Relaxed surfaces of SnSr3Te4 (Pm-3m)

Miller indices refer to the conventional cell with roughly a = 6.6 Å. A slab's termination, or an adsorbate's site, needn't be the most stable one. Unless it was free, the lattice is the bulk crystal's, which may come from another functional.

A (100) slab (2 Sn, 6 Sr and 8 Te atoms), relaxed in r2SCAN+rVV10 with the first 8 atoms held:
16
Lattice="6.5949 0 0 0 6.5949 0 0 0 25.2923" pbc="T T F"
Te 0 0 10.997
Sr 3.297 0 10.997
Sr 0 3.297 10.997
Te 3.297 3.297 10.997
Sn 0 0 14.295
Te 3.297 0 14.295
Te 0 3.297 14.295
Sr 3.297 3.297 14.295
Te 3.297 0 7.717
Te 0 3.297 7.717
Sr 3.297 3.297 7.701
Sn 0 0 7.999
Te 0 0 17.461
Sr 3.297 0 17.498
Sr 0 3.297 17.498
Te 3.297 3.297 17.742

A (110) slab (3 Sn, 9 Sr and 12 Te atoms), relaxed in r2SCAN+rVV10 with the first 12 atoms held:
24
Lattice="6.5949 0 0 0 9.3266 0 0 0 29.3899" pbc="T T F"
Te 0 2.332 12.363
Sr 3.297 2.332 12.363
Te 0 6.995 12.363
Sr 3.297 6.995 12.363
Sn 0 0 14.695
Te 3.297 0 14.695
Sr 0 4.663 14.695
Te 3.297 4.663 14.695
Te 0 2.332 17.027
Sr 3.297 2.332 17.027
Te 0 6.995 17.027
Sr 3.297 6.995 17.027
Te 0 2.359 7.745
Sr 3.297 2.354 7.95
Te 3.297 4.666 10.034
Te 3.297 9.271 9.988
Sn 0 4.276 10.062
Sr 0 9.322 10.073
Sn 0 4.276 19.328
Sr 0 9.322 19.317
Te 3.297 4.666 19.355
Te 3.297 9.271 19.402
Sr 3.297 2.354 21.44
Te 0 2.359 21.645

A (310) slab (5 Sn, 15 Sr and 20 Te atoms), relaxed in r2SCAN+rVV10 with the first 20 atoms held:
40
Lattice="6.5949 0 0 0 20.8549 0 0 0 27.9129" pbc="T T F"
Te 0 5.214 11.871
Sr 3.297 5.214 11.871
Te 0 15.641 11.871
Sr 3.297 15.641 11.871
Sn 0 2.085 12.914
Te 3.297 2.085 12.914
Sr 0 12.513 12.914
Te 3.297 12.513 12.914
Te 0 9.385 13.956
Sr 3.297 9.385 13.956
Te 0 19.812 13.956
Sr 3.297 19.812 13.956
Sr 0 6.256 14.999
Te 3.297 6.256 14.999
Sn 0 16.684 14.999
Te 3.297 16.684 14.999
Te 0 3.128 16.042
Sr 3.297 3.128 16.042
Te 0 13.556 16.042
Sr 3.297 13.556 16.042
Te 0 17.555 7.737
Sr 3.297 17.492 7.9
Te 3.297 14.488 8.77
Sn 0 14.768 8.986
Te 0 11.353 9.846
Sr 3.297 11.376 9.828
Te 3.297 8.325 10.834
Sr 0 18.714 10.805
Te 3.297 18.811 10.81
Sn 0 8.571 11.078
Sr 0 0.008 16.988
Te 3.297 10.464 17.123
Te 3.297 0.05 17.247
Sn 0 10.8 17.248
Te 0 17.706 17.97
Sr 3.297 17.757 18.014
Sr 0 14.636 19.095
Te 3.297 14.743 19.297
Sr 3.297 11.631 20.003
Te 0 11.525 20.181

A (210) slab (4 Sn, 12 Sr and 16 Te atoms), relaxed in r2SCAN+rVV10 with the first 16 atoms held:
32
Lattice="6.5949 0 0 0 14.7466 0 0 0 25.7226" pbc="T T F"
Te 0 5.899 10.649
Sr 3.297 5.899 10.649
Sr 0 13.272 10.649
Te 3.297 13.272 10.649
Sn 0 2.949 12.124
Te 3.297 2.949 12.124
Te 0 10.323 12.124
Sr 3.297 10.323 12.124
Te 0 0 13.599
Sr 3.297 0 13.599
Sr 0 7.373 13.599
Te 3.297 7.373 13.599
Te 0 4.424 15.073
Sr 3.297 4.424 15.073
Sn 0 11.797 15.073
Te 3.297 11.797 15.073
Te 3.297 4.372 7.607
Te 0 11.725 7.71
Sr 0 4.387 7.862
Sr 3.297 11.614 7.877
Te 3.297 8.833 9.204
Te 0 1.532 9.344
Sr 3.297 1.61 9.254
Sn 0 9.184 9.341
Sr 0 1.4 16.511
Sr 3.297 8.722 16.52
Te 3.297 1.494 16.592
Te 0 8.88 16.564
Sn 0 6.101 17.586
Te 0 13.106 17.849
Sr 3.297 13.364 17.827
Te 3.297 5.915 17.969
